Relaxed structures from a DFT study of interstitial C in Al2O3 (R-3c)

They can include metastable forms, forms that only their symmetry keeps from distorting, and reference structures, such as a clean host or a free molecule. Many lattices were held, and may come from another functional. Learned potentials proposed many of the starting structures, and made any amorphous part.

A supercell with the defect (32 Al, 1 C and 48 O atoms), relaxed in r2SCAN:
81
Lattice="4.7596 8.2438 0 9.5191 0 0 4.7596 -2.7479 -8.6642" pbc="T T T"
Al 14.273 -0.087 -8.421
Al 9.525 0.024 -8.436
Al 16.661 4.115 -8.412
Al 11.821 4.142 -8.338
O 5.672 -1.395 -7.56
O 10.421 -1.386 -7.611
O 7.872 -0.11 -7.581
O 12.617 -0.131 -7.575
O 15.007 1.41 -7.559
O 10.251 1.492 -7.577
O 8.067 2.735 -7.574
O 12.818 2.759 -7.572
O 10.213 4.011 -7.556
O 17.375 5.605 -7.574
O 15.062 3.942 -7.515
O 12.559 5.625 -7.488
Al 14.275 5.471 -6.767
Al 7.148 1.362 -6.733
Al 11.901 1.372 -6.745
Al 9.492 5.496 -6.712
Al 11.875 -1.378 -6.271
Al 9.509 2.741 -6.253
Al 7.131 -1.376 -6.234
Al 14.282 2.759 -6.242
O 4.01 -1.485 -5.408
O 8.792 -1.48 -5.413
O 6.406 0.103 -5.398
O 11.166 0.116 -5.423
O 8.598 1.366 -5.416
O 13.351 1.386 -5.433
O 6.417 2.615 -5.413
O 11.162 2.645 -5.411
O 8.786 4.223 -5.426
O 13.538 4.238 -5.414
O 10.949 5.506 -5.379
O 15.718 5.496 -5.436
Al 4.738 0.008 -4.604
Al 9.518 -0.001 -4.575
Al 7.13 4.112 -4.597
Al 11.887 4.138 -4.564
Al 7.159 1.376 -4.097
Al 11.892 1.407 -4.106
Al 9.506 5.489 -4.079
Al 14.266 5.506 -4.119
O 8.071 -0.005 -3.26
O 3.316 0.068 -3.274
O 5.496 1.339 -3.286
O 12.622 2.897 -3.267
O 5.678 4.15 -3.265
O 7.825 5.324 -3.342
O 12.619 5.403 -3.257
O 15.008 6.984 -3.264
O 10.257 1.255 -3.248
O 7.874 2.841 -3.249
O 10.427 4.127 -3.225
O 10.218 7.007 -3.209
Al 7.146 6.865 -2.523
Al 9.521 2.72 -2.397
Al 4.756 2.846 -2.417
Al 11.907 6.88 -2.393
Al 4.834 0.233 -2.008
Al 9.543 -0.021 -1.918
Al 7.17 4.123 -1.928
Al 11.907 4.12 -1.928
C 8.662 6.495 -1.327
O 1.684 -0.127 -1.068
O 6.469 -0.075 -1.13
O 8.814 1.428 -1.07
O 4.03 1.647 -1.132
O 10.995 2.732 -1.081
O 6.233 2.768 -1.088
O 8.793 3.863 -1.059
O 4.046 4.066 -1.098
O 6.432 5.606 -1.055
O 11.232 5.586 -1.054
O 13.375 6.871 -1.077
O 8.896 7.577 -0.628
Al 2.408 1.378 -0.243
Al 7.149 1.377 -0.25
Al 9.611 5.285 -0.198
Al 4.756 5.504 -0.236

A supercell with the defect (32 Al, 1 C and 48 O atoms), relaxed in HSE06:
81
Lattice="4.7596 8.2438 0 9.5191 0 0 4.7596 -2.7479 -8.6642" pbc="T T T"
Al 14.273 -0.09 -8.42
Al 9.525 0.024 -8.435
Al 16.661 4.114 -8.412
Al 11.815 4.14 -8.331
O 5.673 -1.397 -7.559
O 10.422 -1.386 -7.611
O 7.872 -0.111 -7.581
O 12.617 -0.132 -7.574
O 15.006 1.409 -7.56
O 10.25 1.492 -7.575
O 8.066 2.734 -7.574
O 12.816 2.759 -7.57
O 10.209 4.011 -7.554
O 17.374 5.605 -7.574
O 15.06 3.943 -7.518
O 12.561 5.624 -7.489
Al 14.275 5.471 -6.769
Al 7.148 1.361 -6.735
Al 11.901 1.372 -6.745
Al 9.491 5.497 -6.712
Al 11.875 -1.378 -6.27
Al 9.509 2.74 -6.251
Al 7.132 -1.377 -6.234
Al 14.281 2.76 -6.241
O 4.01 -1.486 -5.408
O 8.793 -1.481 -5.413
O 6.406 0.103 -5.399
O 11.167 0.115 -5.423
O 8.598 1.366 -5.416
O 13.352 1.385 -5.433
O 6.417 2.616 -5.415
O 11.162 2.644 -5.41
O 8.786 4.223 -5.426
O 13.539 4.238 -5.413
O 10.949 5.506 -5.379
O 15.718 5.496 -5.436
Al 4.739 0.007 -4.606
Al 9.518 0 -4.576
Al 7.13 4.112 -4.597
Al 11.887 4.138 -4.565
Al 7.16 1.376 -4.096
Al 11.892 1.407 -4.104
Al 9.507 5.49 -4.077
Al 14.266 5.506 -4.118
O 8.071 -0.005 -3.26
O 3.318 0.068 -3.274
O 5.497 1.342 -3.288
O 12.622 2.898 -3.267
O 5.679 4.151 -3.264
O 7.826 5.323 -3.342
O 12.619 5.402 -3.258
O 15.009 6.985 -3.263
O 10.258 1.254 -3.248
O 7.873 2.841 -3.25
O 10.428 4.127 -3.225
O 10.219 7.009 -3.21
Al 7.147 6.864 -2.526
Al 9.52 2.72 -2.399
Al 4.756 2.849 -2.418
Al 11.907 6.88 -2.396
Al 4.841 0.239 -2.01
Al 9.544 -0.021 -1.916
Al 7.169 4.125 -1.925
Al 11.906 4.12 -1.927
C 8.66 6.495 -1.324
O 1.684 -0.128 -1.065
O 6.47 -0.074 -1.131
O 8.814 1.428 -1.07
O 4.032 1.648 -1.131
O 10.995 2.731 -1.081
O 6.233 2.768 -1.087
O 8.793 3.861 -1.06
O 4.046 4.065 -1.097
O 6.432 5.607 -1.051
O 11.232 5.586 -1.055
O 13.375 6.871 -1.077
O 8.893 7.571 -0.641
Al 7.149 1.378 -0.251
Al 2.409 1.376 -0.244
Al 9.612 5.281 -0.199
Al 4.756 5.503 -0.238

A supercell with the defect (32 Al, 1 C and 48 O atoms), relaxed in PBEsol:
81
Lattice="4.7596 8.2438 0 9.5191 0 0 4.7596 -2.7479 -8.6642" pbc="T T T"
Al 14.273 -0.088 -8.418
Al 9.524 0.024 -8.436
Al 16.662 4.116 -8.411
Al 11.824 4.136 -8.34
O 5.675 -1.397 -7.56
O 10.421 -1.387 -7.614
O 7.872 -0.113 -7.58
O 12.616 -0.132 -7.575
O 15.005 1.406 -7.554
O 10.25 1.494 -7.578
O 8.068 2.734 -7.574
O 12.821 2.759 -7.571
O 10.211 4.01 -7.557
O 17.375 5.608 -7.576
O 15.067 3.935 -7.512
O 12.555 5.622 -7.486
Al 14.275 5.467 -6.775
Al 7.149 1.361 -6.736
Al 11.901 1.372 -6.748
Al 9.493 5.497 -6.714
Al 11.874 -1.378 -6.27
Al 9.509 2.741 -6.251
Al 7.131 -1.375 -6.231
Al 14.283 2.756 -6.238
O 4.01 -1.486 -5.407
O 8.794 -1.483 -5.416
O 6.407 0.103 -5.396
O 11.167 0.117 -5.424
O 8.598 1.365 -5.416
O 13.348 1.385 -5.434
O 6.419 2.612 -5.413
O 11.163 2.645 -5.413
O 8.787 4.225 -5.425
O 13.54 4.237 -5.415
O 10.947 5.509 -5.378
O 15.718 5.495 -5.437
Al 4.737 0.009 -4.608
Al 9.519 -0.002 -4.579
Al 7.13 4.111 -4.6
Al 11.887 4.14 -4.567
Al 7.16 1.375 -4.094
Al 11.89 1.409 -4.106
Al 9.504 5.49 -4.074
Al 14.267 5.506 -4.119
O 8.071 -0.007 -3.26
O 3.316 0.072 -3.275
O 5.494 1.34 -3.292
O 7.873 2.845 -3.25
O 12.622 2.899 -3.269
O 5.682 4.152 -3.266
O 7.825 5.327 -3.337
O 12.618 5.401 -3.258
O 15.007 6.986 -3.264
O 10.256 1.253 -3.249
O 10.429 4.127 -3.225
O 10.213 7.007 -3.204
Al 7.149 6.871 -2.522
Al 9.52 2.72 -2.399
Al 4.758 2.846 -2.422
Al 11.906 6.877 -2.394
Al 4.827 0.23 -2.011
Al 9.543 -0.022 -1.918
Al 7.171 4.128 -1.926
Al 11.907 4.118 -1.927
C 8.666 6.507 -1.322
O 1.686 -0.13 -1.07
O 6.464 -0.078 -1.131
O 8.813 1.429 -1.072
O 4.026 1.648 -1.136
O 10.992 2.732 -1.08
O 6.231 2.768 -1.091
O 8.791 3.863 -1.058
O 4.048 4.066 -1.098
O 6.435 5.61 -1.056
O 11.234 5.587 -1.054
O 13.373 6.872 -1.077
O 8.903 7.584 -0.604
Al 7.147 1.378 -0.254
Al 2.407 1.374 -0.244
Al 9.61 5.286 -0.198
Al 4.756 5.506 -0.237

A supercell with the defect (32 Al, 1 C and 48 O atoms), relaxed in RPBE:
81
Lattice="4.7596 8.2438 0 9.5191 0 0 4.7596 -2.7479 -8.6642" pbc="T T T"
Al 14.273 -0.087 -8.419
Al 9.524 0.024 -8.436
Al 16.663 4.116 -8.412
Al 11.825 4.137 -8.342
O 5.671 -1.396 -7.56
O 10.417 -1.388 -7.614
O 7.874 -0.11 -7.58
O 12.617 -0.128 -7.575
O 15.007 1.404 -7.555
O 10.253 1.49 -7.579
O 8.065 2.734 -7.574
O 12.818 2.759 -7.574
O 10.214 4.014 -7.558
O 17.377 5.604 -7.576
O 15.072 3.939 -7.508
O 12.555 5.619 -7.482
Al 14.275 5.467 -6.773
Al 7.149 1.362 -6.736
Al 11.901 1.372 -6.749
Al 9.493 5.497 -6.714
Al 11.874 -1.378 -6.27
Al 9.51 2.741 -6.251
Al 7.131 -1.375 -6.23
Al 14.284 2.757 -6.238
O 4.008 -1.483 -5.407
O 8.793 -1.479 -5.415
O 6.405 0.099 -5.395
O 11.165 0.114 -5.424
O 8.603 1.365 -5.416
O 13.352 1.386 -5.434
O 6.417 2.615 -5.412
O 11.161 2.649 -5.414
O 8.785 4.221 -5.425
O 13.537 4.234 -5.414
O 10.951 5.509 -5.377
O 15.722 5.496 -5.436
Al 4.737 0.009 -4.608
Al 9.519 -0.001 -4.578
Al 7.129 4.111 -4.6
Al 11.887 4.14 -4.567
Al 7.16 1.374 -4.094
Al 11.89 1.409 -4.106
Al 9.505 5.49 -4.074
Al 14.266 5.507 -4.118
O 8.068 -0.007 -3.26
O 3.312 0.07 -3.274
O 5.495 1.343 -3.291
O 7.875 2.841 -3.25
O 12.623 2.895 -3.269
O 5.678 4.152 -3.266
O 7.827 5.33 -3.339
O 12.62 5.405 -3.258
O 15.01 6.982 -3.263
O 10.258 1.257 -3.249
O 10.424 4.127 -3.224
O 10.216 7.003 -3.206
Al 7.15 6.871 -2.522
Al 9.52 2.72 -2.399
Al 4.757 2.845 -2.422
Al 11.906 6.878 -2.394
Al 4.827 0.228 -2.012
Al 9.544 -0.022 -1.918
Al 7.17 4.128 -1.927
Al 11.906 4.119 -1.927
C 8.666 6.501 -1.327
O 1.685 -0.126 -1.071
O 6.465 -0.074 -1.132
O 8.812 1.425 -1.072
O 4.022 1.645 -1.136
O 10.995 2.733 -1.08
O 6.234 2.767 -1.091
O 8.788 3.866 -1.058
O 4.045 4.069 -1.098
O 6.433 5.607 -1.057
O 11.23 5.585 -1.054
O 13.378 6.872 -1.078
O 8.908 7.58 -0.602
Al 7.147 1.379 -0.254
Al 2.406 1.375 -0.242
Al 9.608 5.288 -0.199
Al 4.757 5.506 -0.238
